Relaxed structures: Fd-3m YNi2(111) on Fm-3m Cu(111)

1 cell of YNi2(111) on 4 of Cu(111), with [01-1] along [10-1]; the film is strained by +0.5% and +0.5% in the plane and −0.3% along its normal. The learned potential PET-MAD placed the film on the substrate, for up to three pairs of terminations. DFT then relaxed up to 6 Å on each side of the interface, with the rest of the substrate held and the rest of the film rigid, and the same atoms of each slab alone.

The interface (24 Cu, 12 Ni and 6 Y atoms), relaxed in r2SCAN+rVV10:
42
Lattice="5.0479 0 0 -2.5239 4.3716 0 0 0 38.4" pbc="T T F"
Cu 1.262 0.724 7.359
Cu 3.787 0.724 7.359
Cu 0.001 2.909 7.359
Cu 2.525 2.909 7.359
Cu 0 1.452 9.386
Cu 2.524 1.452 9.386
Cu -1.262 3.638 9.386
Cu 1.262 3.638 9.386
Cu 0.005 0.002 11.419
Cu 2.529 0.002 11.419
Cu -1.257 2.188 11.419
Cu 1.267 2.188 11.419
Cu 1.273 0.728 13.463
Cu 3.793 0.73 13.461
Cu 0.008 2.916 13.461
Cu 2.531 2.916 13.477
Cu 2.544 1.433 15.521
Cu 0.022 1.451 15.505
Cu -1.227 3.647 15.52
Cu 1.266 3.647 15.522
Cu -1.259 2.19 17.516
Cu 1.306 2.187 17.526
Cu -2.497 4.343 17.526
Cu 0.023 4.364 17.812
Ni 2.547 2.909 19.561
Y 0.013 1.457 19.891
Ni 2.544 1.44 21.507
Ni -1.231 3.645 21.507
Ni 1.274 3.644 21.508
Y 0.026 1.45 22.999
Ni 0.026 4.363 23.517
Y 2.55 2.907 23.981
Ni 1.292 0.721 25.535
Ni 3.812 0.72 25.538
Ni 0.029 2.904 25.539
Y 2.554 2.905 27.063
Ni 0.029 1.448 27.567
Y 0.03 4.364 28.049
Ni -1.23 2.177 29.579
Ni 1.29 2.175 29.579
Ni -2.495 4.36 29.58
Y 2.554 0 31.088

The strained slab of Fd-3m YNi2(111) alone (12 Ni and 6 Y atoms), relaxed in r2SCAN+rVV10:
18
Lattice="5.0479 0 0 -2.5239 4.3716 0 0 0 25.6" pbc="T T F"
Ni 2.534 2.915 7.108
Y 0.007 1.46 7.188
Ni 2.535 1.44 8.923
Ni -1.237 3.65 8.924
Ni 1.257 3.65 8.927
Y 0.008 1.457 10.376
Ni 2.529 0.002 10.932
Y 2.53 2.916 11.411
Ni 1.271 0.731 12.949
Ni 3.791 0.73 12.952
Ni 0.008 2.913 12.953
Y 2.533 2.915 14.477
Ni 0.009 1.458 14.98
Y 2.533 0.002 15.463
Ni -1.25 2.187 16.993
Ni 1.27 2.185 16.993
Ni -2.515 4.369 16.994
Y 2.533 0.01 18.502

The interface (24 Cu, 12 Ni and 6 Y atoms), relaxed in r2SCAN+rVV10:
42
Lattice="5.0479 0 0 -2.5239 4.3716 0 0 0 35.84" pbc="T T F"
Cu 1.262 0.724 6.583
Cu 3.787 0.724 6.583
Cu 0.001 2.909 6.583
Cu 2.525 2.909 6.583
Cu 0 1.452 8.61
Cu 2.524 1.452 8.61
Cu -1.262 3.638 8.61
Cu 1.262 3.638 8.61
Cu 0.005 0.002 10.643
Cu 2.529 0.002 10.643
Cu -1.257 2.188 10.643
Cu 1.267 2.188 10.643
Cu 1.271 0.73 12.648
Cu 3.795 0.719 12.704
Cu 0.019 2.922 12.704
Cu 2.52 2.924 12.706
Cu 0.061 1.43 14.693
Cu 2.493 1.429 14.694
Cu -1.245 3.695 14.697
Cu 1.282 3.641 14.941
Cu -1.246 2.18 16.436
Cu 0.038 0.006 17.052
Cu 2.536 0.002 17.069
Cu 1.283 2.166 17.053
Y -1.237 2.192 18.924
Ni 1.286 0.732 19.275
Y 1.284 3.651 19.811
Ni 0.034 1.458 21.338
Ni 2.542 1.458 21.342
Ni -1.236 3.656 21.342
Y 1.284 3.65 22.889
Ni -1.242 2.194 23.384
Y 1.282 0.738 23.884
Ni 3.805 0.753 25.413
Ni 0.005 2.918 25.411
Ni 2.556 2.917 25.411
Y 1.282 0.739 26.943
Ni 1.281 3.653 27.383
Y -1.242 2.196 28.266
Ni 0.027 0.012 29.315
Ni 2.534 0.013 29.313
Ni 1.283 2.185 29.313

The strained slab of Fd-3m YNi2(111) alone (12 Ni and 6 Y atoms), relaxed in r2SCAN+rVV10:
18
Lattice="5.0479 0 0 -2.5239 4.3716 0 0 0 24" pbc="T T F"
Y -1.255 2.207 6.595
Ni 1.266 0.751 7.375
Y 1.267 3.665 7.895
Ni -0.017 1.492 9.321
Ni 2.561 1.492 9.322
Ni -1.252 3.632 9.322
Y 1.272 3.663 10.926
Ni -1.252 2.206 11.395
Y 1.271 0.75 11.863
Ni 3.794 0.765 13.42
Ni -0.005 2.931 13.419
Ni 2.545 2.929 13.419
Y 1.271 0.751 14.95
Ni 1.27 3.666 15.391
Y -1.252 2.208 16.273
Ni 0.017 0.025 17.322
Ni 2.524 0.026 17.321
Ni 1.272 2.197 17.32

The interface (24 Cu, 12 Ni and 6 Y atoms), relaxed in r2SCAN+rVV10:
42
Lattice="5.0479 0 0 -2.5239 4.3716 0 0 0 38.4" pbc="T T F"
Cu 1.262 0.724 7.275
Cu 3.787 0.724 7.275
Cu 0.001 2.909 7.275
Cu 2.525 2.909 7.275
Cu 0 1.452 9.303
Cu 2.524 1.452 9.303
Cu -1.262 3.638 9.303
Cu 1.262 3.638 9.303
Cu 0.005 0.002 11.335
Cu 2.529 0.002 11.335
Cu -1.257 2.188 11.335
Cu 1.267 2.188 11.335
Cu 1.27 0.731 13.351
Cu 3.791 0.725 13.389
Cu 0.011 2.92 13.388
Cu 2.523 2.921 13.392
Cu 0.054 1.433 15.393
Cu 2.517 1.434 15.403
Cu -1.239 3.673 15.4
Cu 1.283 3.637 15.518
Cu -1.224 2.177 17.226
Cu 1.294 2.168 17.597
Cu -2.485 4.367 17.595
Cu 0.028 4.365 17.61
Y 3.747 2.187 19.768
Ni 2.495 0.001 21.358
Ni 5.014 0.003 21.361
Ni 1.229 2.192 21.359
Y 3.756 2.192 22.836
Ni 1.231 0.735 23.324
Y 1.231 3.651 23.835
Ni -0.029 1.466 25.358
Ni 2.491 1.465 25.361
Ni -1.292 3.648 25.362
Y 1.234 3.649 26.909
Ni 3.756 2.192 27.368
Y 1.234 0.735 27.934
Ni 3.756 0.756 29.391
Ni -0.049 2.909 29.392
Ni 2.514 2.911 29.392
Y 1.237 0.739 31.122
Ni 1.231 3.655 31.212

The strained slab of Fd-3m YNi2(111) alone (12 Ni and 6 Y atoms), relaxed in r2SCAN+rVV10:
18
Lattice="5.0479 0 0 -2.5239 4.3716 0 0 0 25.6" pbc="T T F"
Y 3.748 2.206 7.104
Ni 2.492 0.013 8.612
Ni 5.002 0.014 8.605
Ni 1.223 2.21 8.605
Y 3.744 2.205 10.131
Ni 1.219 0.749 10.6
Y 1.219 3.663 11.125
Ni -0.041 1.479 12.645
Ni 2.479 1.478 12.648
Ni -1.304 3.661 12.649
Y 1.223 3.662 14.196
Ni 3.745 2.205 14.654
Y 1.223 0.748 15.221
Ni 3.745 0.769 16.678
Ni -0.06 2.922 16.679
Ni 2.503 2.924 16.679
Y 1.226 0.752 18.408
Ni 1.219 3.668 18.499
